Relaxed structures from a DFT study of these cases:
- an O vacancy with added S near the interface of amorphous Al2O3 on amorphous InGa3Zn2O8
- an O vacancy near the interface of amorphous Al2O3 on amorphous InGa3Zn2O8

They can include metastable forms and reference structures, such as a clean host or a free molecule. Learned potentials proposed many of the starting structures, and made any amorphous part.

A periodic cell (Al52Ga30In10O157SZn20, charge +2), relaxed in r2SCAN:
270
Lattice="11 0 0 0 11 0 0 0 25.3497" pbc="T T T"
Ga 8.343 3.892 0.241
O 7.855 9.378 0.227
O 0.272 9.905 0.297
In 2.508 3.902 0.461
Zn 7.55 0.324 0.722
Zn 3.591 0.657 0.694
O 5.573 7.201 0.685
Ga 9.576 9.088 0.935
Ga 5.535 5.243 0.968
Ga 3.451 7.349 1.01
O 8.947 5.452 1.146
O 5.801 3.195 1.214
O 3.68 5.47 1.175
O 1.519 7.724 1.204
In 10.98 6.191 1.261
O 8.964 2.804 1.617
O 2.984 2.272 1.678
Zn 10.911 2.858 1.702
O 3.295 10.066 1.725
O 0.356 0.98 1.789
Zn 1.437 9.693 1.906
O 8.971 10.55 2.139
O 6.258 0.339 2.197
O 0.778 4.448 2.322
O 9.853 7.789 2.334
Ga 6.036 2.089 2.618
Zn 8.282 6.388 2.738
O 6.012 5.515 2.803
O 3.943 7.799 2.81
O 7.257 7.98 3.117
Ga 10.27 0.369 3.171
Zn 8.689 3.665 3.274
Ga 5.627 7.275 3.408
Ga 3.867 9.821 3.441
Ga 2.817 1.983 3.456
In 7.285 9.997 3.468
O 0.363 9.817 3.598
O 4.636 2.537 3.847
Zn 4.757 4.571 3.882
O 0.922 6.699 3.889
O 7.267 2.454 3.955
Ga 10.693 8.059 3.965
O 2.901 0.312 4.135
Ga 1.25 4.787 4.069
O 9.986 1.86 4.291
O 8.746 5.239 4.29
Zn 2.775 7.107 4.316
O 5.424 9.695 4.402
O 1.736 2.906 4.582
O 3.085 5.185 4.641
O 8.672 10.675 4.918
O 2.949 8.868 5.072
Zn 1.605 10.308 5.08
Ga 8.3 1.517 5.22
O 5.193 7.161 5.237
Ga 5.5 2.433 5.524
O 5.918 4.242 5.603
O 10.085 8.02 5.68
Zn 10.722 2.861 5.847
O 0.502 4.669 5.818
Ga 4.622 8.809 5.982
O 6.638 1.098 6.07
In 7.847 4.96 6.17
O 8.732 2.862 6.539
In 2.434 3.846 6.501
Zn 4.842 5.759 6.469
Zn 10.759 6.305 6.569
O 4.05 2.408 6.697
In 9.148 9.596 6.682
O 0.577 10.337 6.664
O 4.575 10.404 7.014
O 7.138 9.13 7.222
O 0.966 2.389 7.414
Ga 6.359 10.791 7.373
O 9.198 5.733 7.486
O 1.272 7.065 7.539
Zn 1.725 0.586 7.589
O 3.559 5.083 7.712
O 6.376 5.844 7.718
Ga 0.867 8.787 7.716
O 4.273 8 7.808
O 8.835 0.268 8.063
Ga 4.498 1.925 8.397
In 8.086 2.243 8.54
Zn 2.905 6.701 8.597
O 10.164 8.986 8.554
O 6.179 1.176 8.674
In 6.243 7.763 8.736
Ga 3.928 9.739 8.695
O 2.084 9.553 8.813
O 3.199 0.762 8.875
Ga 5.647 4.78 9.127
Ga 0.426 2.65 9.188
Zn 8.909 5.145 9.264
O 7.288 3.984 9.49
O 9.74 3.216 9.579
O 4.591 3.275 9.641
O 5.565 9.655 9.621
O 1.699 3.868 9.746
Ga 9.609 10.85 9.733
O 0.213 0.858 9.835
O 7.902 7.259 9.921
Ga 9.627 7.889 9.927
O 5.025 6.276 9.997
Zn 1.911 0.028 10.259
O 10.248 6.239 10.373
Zn 6.36 0.205 10.511
O 8.256 0.983 10.571
O 2.391 6.938 10.627
Ga 3.147 3.258 10.775
O 9.712 9.439 11.046
In 0.979 5.388 11.067
O 3 9.794 11.224
O 2.488 1.674 11.486
In 9.279 2.518 11.654
Ga 4.266 6.441 11.682
Zn 7.686 6.584 11.705
O 3.463 4.669 11.947
Ga 2.175 8.348 11.89
O 5.301 0.92 11.971
O 0.133 3.523 11.994
O 8.433 4.707 12.428
O 5.947 7.012 12.401
Zn 3.66 0.097 12.471
Ga 1.109 1.427 12.755
O 10.284 1.095 12.891
O 0.568 8.293 12.899
Ga 9.794 9.077 12.885
O 3.448 7.57 13.009
O 8.401 7.83 13.113
O 1.183 5.676 13.177
Ga 6.089 1.743 13.344
O 5.679 3.57 13.395
O 7.912 2.299 13.547
O 1.963 10.939 13.492
Ga 6.595 8.307 13.588
Al 0.597 4.094 13.667
Zn 3.859 4.132 13.739
Al 7.294 4.088 13.771
S 9.49 4.88 13.799
O 6.525 10.116 13.809
O 1.605 2.694 13.948
Al 0.771 7.061 14.2
O 9.69 10.031 14.459
Ga 9.423 0.927 14.604
O 7.154 5.585 14.727
Al 3.705 7.59 14.822
O 4.097 5.745 14.974
O 5.489 1.405 15.118
O 5.689 7.673 15.141
O 10.361 7.325 15.21
O 3.433 9.37 15.161
Al 2.038 10.486 15.187
Al 8.729 6.506 15.375
O 2.061 6.964 15.35
Al 6.438 10.881 15.369
O 3.261 3.491 15.585
O 0.843 4.385 15.563
O 10.458 2.142 15.682
Al 5.696 5.868 15.728
Al 1.538 2.599 15.775
Al 2.496 5.254 15.845
O 8.047 0.443 15.899
O 8.271 8.167 16.027
Al 9.983 8.959 15.95
O 2.242 1.003 16.061
O 0.681 9.691 16.054
Al 4.753 2.718 16.196
O 5.774 4.149 16.464
Al 9.712 3.519 16.557
O 8.963 5.155 16.597
O 5.785 9.814 16.573
Al 6.653 8.227 16.776
Al 4.12 9.363 16.83
O 8.046 2.881 16.968
O 4.097 7.64 17.072
O 6.667 6.375 17.212
Al 7.323 4.506 17.304
Al 7.974 1.217 17.518
O 2.596 5.339 17.596
O 2.904 10.224 17.638
O 4.332 1.947 17.681
O 1.526 2.672 17.741
Al 1.165 9.64 17.79
Al 2.707 1.039 17.931
O 10.245 9.124 18.106
Al 2.909 7 18.186
O 10.26 3.47 18.256
O 1.446 7.968 18.257
O 6.573 0.607 18.361
O 9.444 0.842 18.434
Al 1.341 4.383 18.46
O 6.97 8.539 18.5
O 0.963 0.271 18.58
Al 10.975 1.848 18.609
O 0.167 5.691 18.587
O 7.633 4.792 19.037
Al 7.33 6.825 18.957
Al 10.822 7.421 18.978
Al 9.529 5.044 19.097
O 9.081 6.841 19.099
Al 5.185 1.548 19.234
Al 9.547 10.281 19.338
Al 6.444 10.016 19.489
O 4.741 9.353 19.569
O 3.42 0.95 19.689
O 3.527 6.783 19.799
O 6.049 2.899 20.141
O 1.996 4.268 20.136
O 6.031 6.419 20.099
O 8.07 10.198 20.236
O 0.564 1.946 20.279
Al 1.094 0.179 20.489
O 5.733 0.447 20.641
Al 6.191 4.683 20.566
Al 4.968 7.839 20.595
O 2.169 9.744 20.582
O 0.277 7.458 20.696
Al 3.854 10.465 20.684
O 9.891 4.678 20.767
O 10.544 10.348 20.761
Al 3.044 5.523 20.91
Al 1.41 3.039 21.313
O 4.455 4.584 21.419
O 6.36 8.701 21.403
Al 6.647 1.783 21.506
Al 0.151 5.825 21.642
Al 1.805 8.172 21.552
O 3.691 8.242 21.865
Al 7.719 9.622 21.884
O 8.326 2.353 21.975
O 7.259 4.883 22.041
O 1.907 6.29 22.002
Al 8.92 4.19 22.191
O 1.094 0.431 22.278
O 2.783 2.44 22.288
O 0.559 4.024 22.454
O 3.983 10.924 22.497
Al 10.712 10.203 22.598
Al 4.216 3.384 22.704
O 9.184 9.071 22.714
O 7.181 0.136 22.834
O 9.857 6.035 22.831
O 5.701 2.446 22.864
O 0.899 8.853 23.046
Al 2.564 0.816 23.074
O 5.073 6.412 23.356
Al 8.539 1.397 23.484
Al 6.639 5.781 23.453
Al 4.271 7.922 23.479
Al 5.451 10.826 23.527
Al 9.314 7.494 23.571
O 10.027 0.488 23.883
O 9.32 3.722 23.953
O 7.634 7.14 24.024
Al 0.084 3.972 24.114
O 5.484 9.144 24.078
O 4.106 3.496 24.457
O 2.958 8.034 24.642
O 2.145 0.54 24.722
Al 5.75 2.592 24.793
O 6.688 4.602 24.834
Al 1.129 8.403 24.796
O 5.166 0.859 24.921
O 7.57 1.922 24.883
O 0.965 5.175 25.027
O 10.335 7.72 25.006
O 0.558 2.594 25.109
Al 6.64 8.216 25.064
Al 0.442 0.753 25.26

A periodic cell (Al52Ga30In10O157SZn20, charge +2), relaxed in r2SCAN:
270
Lattice="11 0 0 0 11 0 0 0 25.3497" pbc="T T T"
Ga 8.355 3.89 0.239
O 7.867 9.386 0.23
O 0.281 9.91 0.291
In 2.513 3.902 0.427
Zn 7.555 0.336 0.721
Zn 3.601 0.676 0.684
O 5.587 7.173 0.688
Ga 9.586 9.101 0.935
Ga 5.534 5.223 0.978
Ga 3.414 7.328 1.027
O 5.792 3.206 1.217
O 3.675 5.458 1.186
O 8.933 5.456 1.173
O 1.506 7.729 1.221
In 10.978 6.189 1.257
O 8.993 2.828 1.622
O 2.993 2.293 1.666
Zn 10.938 2.866 1.708
O 3.302 10.084 1.708
O 0.37 0.987 1.773
Zn 1.446 9.731 1.9
O 8.979 10.567 2.127
O 6.26 0.366 2.187
O 0.776 4.47 2.338
O 9.851 7.795 2.326
Ga 6.034 2.109 2.63
O 6.002 5.52 2.81
Zn 8.297 6.414 2.779
O 3.93 7.81 2.791
O 7.238 8.008 3.054
Ga 10.276 0.386 3.159
Zn 8.699 3.702 3.273
Ga 2.821 2.027 3.444
Ga 5.618 7.29 3.355
Ga 3.863 9.86 3.429
In 7.28 10.018 3.451
O 0.374 9.84 3.585
O 7.276 2.494 3.938
O 4.637 2.561 3.866
Zn 4.751 4.586 3.895
O 0.935 6.714 3.886
Ga 10.713 8.087 3.939
O 2.894 0.356 4.099
Ga 1.258 4.815 4.088
O 10.004 1.876 4.266
O 8.716 5.258 4.322
Zn 2.769 7.15 4.324
O 5.42 9.755 4.388
O 1.76 2.96 4.578
O 3.108 5.232 4.727
O 8.651 10.708 4.891
O 2.946 8.923 5.027
Zn 1.617 10.387 5.08
Ga 8.299 1.548 5.191
O 5.175 7.229 5.182
Ga 5.456 2.467 5.572
O 5.867 4.276 5.627
O 10.022 8.011 5.606
Zn 10.709 2.883 5.842
O 0.5 4.691 5.831
Ga 4.611 8.863 5.966
O 6.636 1.167 6.094
In 7.781 4.967 6.21
Zn 4.754 5.863 6.392
O 8.755 2.877 6.494
In 2.423 3.864 6.547
Zn 10.712 6.332 6.526
In 9.081 9.576 6.634
O 0.56 10.337 6.62
O 4.024 2.445 6.753
O 4.502 10.449 6.983
O 7.039 9.171 7.135
Ga 6.282 10.824 7.346
O 0.944 2.448 7.415
O 1.327 7.047 7.379
O 9.146 5.813 7.476
O 6.277 6.035 7.625
Ga 0.878 8.761 7.625
Zn 1.533 0.585 7.711
O 3.644 5.1 7.776
O 4.182 8.033 7.78
O 8.836 0.226 8.019
O 10.152 8.861 8.356
Ga 4.428 1.912 8.463
In 8.019 2.171 8.451
O 6.101 1.151 8.682
Zn 2.821 6.727 8.662
In 6.156 7.856 8.718
Ga 3.839 9.787 8.67
O 2.006 9.517 8.823
O 3.122 0.737 8.896
O 7.097 3.99 8.908
Ga 5.406 4.825 8.912
Ga 0.346 2.696 9.182
Zn 8.809 5.018 9.168
O 9.636 3.215 9.528
O 5.458 9.694 9.619
O 0.226 0.851 9.655
O 4.489 3.287 9.685
Ga 9.579 10.921 9.732
O 1.587 3.92 9.78
Ga 9.56 7.919 9.761
O 7.784 7.562 9.927
O 4.951 6.285 10.009
Zn 1.844 10.983 10.315
O 9.986 6.228 10.369
Zn 6.302 0.223 10.545
O 8.21 1.009 10.461
O 2.049 6.863 10.558
Ga 3.027 3.272 10.797
O 9.879 9.439 10.908
In 0.705 5.337 11.156
O 2.94 9.738 11.247
Zn 8.083 6.413 11.446
O 2.386 1.684 11.491
In 9.105 2.607 11.692
Ga 4.465 6.213 11.761
Ga 2.208 8.207 11.83
O 8.032 4.498 11.865
O 5.201 0.973 11.973
O 3.412 4.625 12.032
O 0.019 3.477 12.051
Zn 3.613 0.084 12.457
O 6.181 6.403 12.599
O 10.273 0.96 12.728
Ga 9.912 8.994 12.726
Ga 1.043 1.437 12.784
O 3.609 7.452 12.877
O 8.515 7.751 12.87
O 0.655 8.245 12.957
O 7.825 1.493 13.137
Al 7.028 4.871 13.243
Ga 6.063 1.859 13.295
O 0.621 5.612 13.264
O 5.773 3.665 13.471
O 1.952 10.953 13.485
Ga 6.834 8.091 13.616
Zn 3.865 4.046 13.778
O 6.585 9.886 13.762
Al 0.296 3.997 13.855
O 1.381 2.632 14.085
Ga 9.101 0.636 14.195
Al 0.693 7.012 14.277
O 9.685 9.869 14.337
S 9.157 3.519 14.453
Al 3.769 7.491 14.716
O 7.455 5.716 14.769
O 5.511 1.369 15.042
O 4.207 5.685 15.001
O 5.747 7.598 15.103
O 3.408 9.261 15.086
Al 2.053 10.464 15.147
O 2.131 6.84 15.22
Al 6.432 10.815 15.235
O 10.324 7.229 15.344
O 3.328 3.422 15.551
O 0.906 4.347 15.719
Al 5.827 5.81 15.743
O 8.053 0.375 15.814
Al 8.741 6.493 15.814
Al 1.548 2.509 15.905
Al 2.552 5.171 15.878
Al 9.995 8.964 15.919
O 0.702 9.649 16.023
O 2.393 0.934 16.063
O 8.282 8.237 16.087
Al 4.842 2.674 16.16
O 10.805 1.944 16.407
O 5.891 4.113 16.467
O 5.772 9.809 16.496
Al 9.82 3.431 16.639
Al 4.119 9.313 16.724
Al 6.618 8.239 16.773
O 9.027 5.109 16.913
O 4.204 7.618 17.102
O 8.153 2.791 17.206
O 6.794 6.384 17.185
Al 7.374 4.353 17.429
Al 8.064 1.089 17.477
O 2.657 5.324 17.623
O 4.471 1.915 17.657
O 2.996 10.163 17.654
O 1.779 2.64 17.822
Al 1.228 9.618 17.761
Al 2.827 1.013 17.929
O 10.309 9.088 18.124
Al 2.986 6.978 18.199
O 1.526 7.958 18.243
O 6.638 0.535 18.336
O 10.46 3.518 18.348
Al 0.051 1.765 18.384
O 9.464 0.725 18.479
Al 1.337 4.333 18.451
O 6.952 8.538 18.488
O 1.047 0.211 18.559
O 0.247 5.742 18.635
Al 9.588 5.068 19.033
Al 7.355 6.832 18.962
Al 10.883 7.447 18.96
O 7.612 4.818 19.122
O 9.114 6.868 19.07
Al 5.276 1.539 19.218
Al 6.492 10.052 19.423
Al 9.557 10.2 19.371
O 3.548 0.926 19.668
O 4.849 9.338 19.724
O 3.559 6.791 19.837
O 6.073 2.918 20.136
O 1.991 4.263 20.15
O 6.061 6.452 20.12
O 0.588 1.897 20.187
O 8.069 10.021 20.274
Al 1.079 0.168 20.459
O 5.857 0.464 20.645
Al 6.24 4.705 20.559
O 2.209 9.757 20.612
O 9.869 4.739 20.745
O 0.296 7.489 20.701
Al 4.992 7.811 20.688
Al 3.883 10.48 20.702
O 10.559 10.296 20.782
Al 3.043 5.5 20.895
Al 1.382 2.993 21.263
O 4.481 4.61 21.432
Al 6.679 1.829 21.497
Al 0.147 5.815 21.608
Al 1.828 8.186 21.575
O 6.354 8.568 21.674
O 3.685 8.209 21.927
O 8.352 2.352 21.992
O 1.893 6.283 21.978
Al 7.718 9.578 21.953
O 7.279 4.887 22.059
Al 8.948 4.194 22.184
O 1.096 0.441 22.263
O 2.784 2.44 22.261
O 0.516 3.978 22.418
O 4.018 10.935 22.5
Al 10.731 10.202 22.61
Al 4.223 3.375 22.679
O 9.891 6.042 22.833
O 9.211 9.065 22.754
O 7.213 0.104 22.889
O 5.718 2.449 22.858
Al 2.572 0.821 23.053
O 0.921 8.858 23.061
O 5.092 6.424 23.417
Al 8.543 1.375 23.491
Al 6.668 5.779 23.469
Al 4.289 7.945 23.534
Al 5.475 10.834 23.55
Al 9.335 7.486 23.588
O 10.045 0.494 23.891
O 9.328 3.757 23.963
Al 0.092 3.976 24.094
O 7.66 7.128 24.064
O 5.47 9.166 24.164
O 4.114 3.507 24.434
O 2.158 0.55 24.706
O 2.954 8.019 24.667
Al 5.763 2.616 24.785
O 6.691 4.589 24.836
Al 1.13 8.404 24.81
O 5.18 0.886 24.925
O 7.589 1.938 24.889
O 0.972 5.183 25.011
O 10.35 7.713 25.019
O 0.576 2.608 25.103
Al 6.66 8.212 25.091
Al 0.454 0.763 25.248

A periodic cell (Al52Ga30In10O157SZn20, charge +2), relaxed in r2SCAN:
270
Lattice="11 0 0 0 11 0 0 0 25.3497" pbc="T T T"
O 7.873 9.392 0.232
Ga 8.363 3.909 0.265
O 0.28 9.908 0.296
In 2.498 3.908 0.487
Zn 7.593 0.344 0.748
Zn 3.606 0.68 0.701
O 5.589 7.19 0.713
Ga 9.586 9.094 0.944
Ga 5.534 5.228 0.981
Ga 3.438 7.345 1.008
O 5.8 3.191 1.231
O 3.68 5.471 1.191
O 8.952 5.46 1.185
O 1.518 7.733 1.207
In 10.982 6.199 1.282
O 8.963 2.81 1.636
O 2.986 2.282 1.691
Zn 10.906 2.858 1.73
O 3.291 10.101 1.732
O 0.364 0.982 1.791
Zn 1.44 9.713 1.912
O 8.98 10.557 2.148
O 6.264 0.34 2.181
O 0.796 4.451 2.329
O 9.852 7.798 2.34
Ga 6.024 2.078 2.632
O 6.003 5.507 2.811
Zn 8.294 6.397 2.795
O 3.926 7.823 2.784
O 7.243 7.997 3.089
Ga 10.279 0.375 3.179
Zn 8.665 3.674 3.297
Ga 5.612 7.282 3.336
Ga 2.798 1.992 3.464
Ga 3.846 9.86 3.451
In 7.275 10.007 3.472
O 0.369 9.827 3.608
O 4.623 2.524 3.861
Zn 4.753 4.552 3.879
O 0.928 6.71 3.867
O 7.254 2.445 3.962
Ga 10.699 8.077 3.965
O 2.853 0.331 4.147
Ga 1.259 4.808 4.079
O 9.992 1.863 4.281
O 8.702 5.232 4.334
Zn 2.776 7.137 4.297
O 5.407 9.781 4.406
O 1.74 2.943 4.585
O 3.103 5.212 4.693
O 8.652 10.682 4.924
O 2.937 8.898 5.046
Zn 1.589 10.318 5.126
Ga 8.297 1.519 5.219
O 5.148 7.228 5.159
Ga 5.465 2.429 5.552
O 5.859 4.239 5.615
O 10.033 8.018 5.648
Zn 10.68 2.926 5.837
O 0.516 4.703 5.824
Ga 4.614 8.852 5.959
O 6.634 1.14 6.125
In 7.764 4.964 6.232
Zn 4.752 5.831 6.352
O 8.755 2.853 6.507
In 2.429 3.851 6.513
Zn 10.699 6.318 6.548
O 4.011 2.414 6.722
In 9.081 9.564 6.679
O 0.537 10.316 6.695
O 4.516 10.411 7.015
O 7.047 9.136 7.145
O 0.931 2.475 7.43
O 1.251 7.08 7.449
Ga 6.301 10.796 7.382
O 9.157 5.76 7.471
O 6.263 6.002 7.58
Zn 1.523 0.629 7.657
O 3.617 5.09 7.766
O 4.187 8.005 7.807
Ga 0.792 8.776 7.773
O 8.737 0.23 8.057
Ga 4.403 1.863 8.422
In 8.001 2.2 8.47
O 10.07 8.943 8.535
Zn 2.802 6.738 8.561
O 6.08 1.138 8.7
In 6.188 7.803 8.677
Ga 3.833 9.737 8.692
O 3.084 0.696 8.843
Ga 5.407 4.761 8.841
O 7.118 3.994 8.93
O 2.003 9.429 8.948
Ga 0.321 2.709 9.181
Zn 8.839 5.128 9.229
O 4.455 3.243 9.628
O 9.627 3.241 9.567
O 5.489 9.65 9.611
O 0.168 0.854 9.674
Ga 9.52 10.901 9.746
O 1.538 3.91 9.87
O 7.795 7.27 9.885
Ga 9.498 7.89 9.946
O 5.183 6.108 10.091
Zn 1.833 0.036 10.281
O 10.23 6.27 10.256
Zn 6.287 0.209 10.522
O 8.181 1.024 10.55
O 2.408 6.91 10.625
Ga 3.051 3.288 10.791
O 9.628 9.469 11.023
In 0.822 5.43 11.19
Zn 7.044 6.103 11.239
O 2.998 9.863 11.248
O 2.359 1.703 11.473
In 9.108 2.673 11.648
Ga 4.128 6.434 11.632
Ga 2.165 8.396 11.828
O 7.865 4.479 11.867
O 5.253 0.992 11.974
O 3.38 4.671 11.983
O 10.804 3.799 12.248
O 5.799 7.164 12.272
Zn 3.626 0.18 12.488
O 10.258 1.153 12.76
Ga 1.058 1.452 12.812
O 0.569 8.353 12.83
Ga 9.808 9.158 12.843
O 3.328 7.559 13.015
O 8.392 7.899 13.16
O 1.076 5.735 13.274
Ga 6.107 1.766 13.352
Ga 6.508 8.376 13.419
O 5.688 3.574 13.482
Al 7.322 4.228 13.506
O 1.951 10.991 13.524
O 7.929 2.221 13.55
Zn 3.866 4.115 13.734
O 6.529 10.163 13.73
O 1.587 2.762 13.947
Al 0.536 4.174 13.872
Al 0.839 7.187 14.204
S 9.419 4.711 14.433
O 9.754 10.124 14.399
Ga 9.359 0.993 14.48
O 7.154 5.779 14.454
Al 8.636 6.985 14.692
Al 3.716 7.609 14.787
O 4.122 5.775 14.952
O 5.519 1.368 15.116
O 10.349 7.473 15.072
O 5.675 7.731 15.058
O 3.439 9.383 15.15
Al 2.062 10.518 15.201
Al 6.477 10.859 15.326
O 2.087 7 15.401
O 3.36 3.483 15.58
Al 5.777 5.897 15.58
O 10.503 2.033 15.657
O 1.01 4.37 15.699
Al 1.687 2.625 15.787
O 8.078 0.4 15.888
Al 2.584 5.288 15.881
O 8.263 8.312 15.911
Al 9.993 9.063 15.916
O 2.34 1.018 16.074
O 9.1 4.902 16.134
O 0.71 9.725 16.067
Al 4.854 2.71 16.154
O 5.881 4.16 16.292
Al 9.751 3.279 16.613
O 5.815 9.824 16.552
Al 6.672 8.223 16.714
Al 4.153 9.372 16.797
O 8.065 2.81 16.999
O 6.784 6.356 17.061
O 4.188 7.664 17.104
Al 7.379 4.478 17.152
Al 8.011 1.141 17.508
O 2.708 5.351 17.635
O 4.424 1.998 17.681
O 2.961 10.226 17.651
O 1.602 2.651 17.777
Al 1.214 9.638 17.8
Al 2.79 1.051 17.941
O 10.298 9.118 18.109
Al 2.999 7.02 18.21
O 10.307 3.426 18.269
O 1.513 7.964 18.26
O 6.606 0.574 18.358
O 9.482 0.806 18.45
Al 1.417 4.384 18.429
O 6.993 8.487 18.448
O 0.204 5.668 18.533
O 1.019 0.257 18.61
Al 0.038 1.813 18.645
O 7.826 4.822 18.801
Al 7.404 6.757 18.867
Al 10.882 7.411 18.956
Al 9.606 5.036 19.125
O 9.152 6.852 19.103
Al 5.248 1.569 19.236
Al 6.491 10.009 19.398
Al 9.574 10.236 19.353
O 4.83 9.337 19.634
O 3.507 0.952 19.676
O 3.582 6.781 19.836
O 6.091 6.345 20.026
O 6.098 2.95 20.148
O 1.997 4.283 20.146
O 8.076 10.104 20.225
O 0.596 1.925 20.315
Al 1.114 0.154 20.517
O 5.801 0.474 20.643
Al 5.04 7.804 20.629
O 2.222 9.748 20.595
Al 6.094 4.688 20.692
O 0.342 7.437 20.676
Al 3.911 10.471 20.692
O 9.916 4.665 20.789
O 10.56 10.329 20.777
Al 3.031 5.538 20.931
Al 1.421 3.049 21.328
Al 6.669 1.807 21.523
O 4.423 4.586 21.47
O 6.408 8.55 21.532
Al 1.846 8.173 21.569
Al 0.173 5.836 21.665
O 3.725 8.227 21.883
Al 7.72 9.576 21.893
O 8.342 2.357 22.007
O 1.924 6.295 22.047
O 7.258 4.892 22.071
Al 8.929 4.207 22.217
O 1.114 0.399 22.3
O 2.788 2.426 22.298
O 0.584 4.037 22.477
O 4.021 10.926 22.501
Al 10.723 10.189 22.619
O 9.199 9.068 22.729
O 7.195 0.111 22.844
Al 4.201 3.373 22.751
O 9.853 6.054 22.817
O 5.713 2.476 22.87
Al 2.585 0.797 23.084
O 0.913 8.838 23.05
O 5.082 6.39 23.388
Al 8.537 1.359 23.492
Al 6.659 5.789 23.499
Al 4.297 7.913 23.498
Al 9.319 7.498 23.591
Al 5.473 10.813 23.554
O 10.04 0.484 23.89
O 9.332 3.772 23.977
Al 0.096 3.979 24.134
O 7.652 7.134 24.078
O 5.486 9.14 24.127
O 4.106 3.493 24.49
O 2.966 8.027 24.645
O 2.159 0.548 24.731
Al 5.769 2.599 24.81
Al 1.136 8.398 24.804
O 5.171 0.874 24.918
O 7.587 1.919 24.886
O 6.698 4.59 24.857
O 0.97 5.189 25.041
O 10.346 7.718 25.015
O 0.561 2.6 25.124
Al 6.655 8.22 25.105
Al 0.455 0.758 25.268
